Relaxed surfaces of BaNa2Al4Si4 (I4/mmm)

Miller indices refer to the conventional cell with roughly a = 4.2 Å, c = 27.2 Å. A slab's termination, or an adsorbate's site, needn't be the most stable one. Unless it was free, the lattice is the bulk crystal's, which may come from another functional.

A (001) slab (4 Al, 1 Ba, 2 Na and 4 Si atoms), relaxed in r2SCAN:
11
Lattice="4.0976 0 0 0 4.0976 0 0 0 28.0068" pbc="T T F"
Na 0 0 7.946
Si 2.049 2.049 8.995
Al 2.049 0 10.536
Al 0 2.049 10.536
Si 0 0 12.04
Ba 2.049 2.049 14.003
Si 0 0 15.967
Al 2.049 0 17.47
Al 0 2.049 17.47
Si 2.049 2.049 19.011
Na 0 0 20.06

A (001) slab with Al4Ba3Si4 beyond the crystal's formula (8 Al, 4 Ba, 2 Na and 8 Si atoms), relaxed in r2SCAN:
22
Lattice="5.7949 0 0 0 5.7949 0 0 0 28.0068" pbc="T T F"
Ba 0 0 7.685
Na 2.897 2.897 8.095
Si 2.897 0 9.099
Si 0 2.897 9.099
Al 1.446 1.446 10.629
Al 4.349 1.446 10.629
Al 1.446 4.349 10.629
Al 4.349 4.349 10.629
Si 0 0 12.089
Si 2.897 2.897 12.077
Ba 2.897 0 14.003
Ba 0 2.897 14.003
Si 0 0 15.918
Si 2.897 2.897 15.929
Al 1.446 1.446 17.378
Al 4.349 1.446 17.378
Al 1.446 4.349 17.378
Al 4.349 4.349 17.378
Si 2.897 0 18.907
Si 0 2.897 18.907
Na 2.897 2.897 19.912
Ba 0 0 20.322
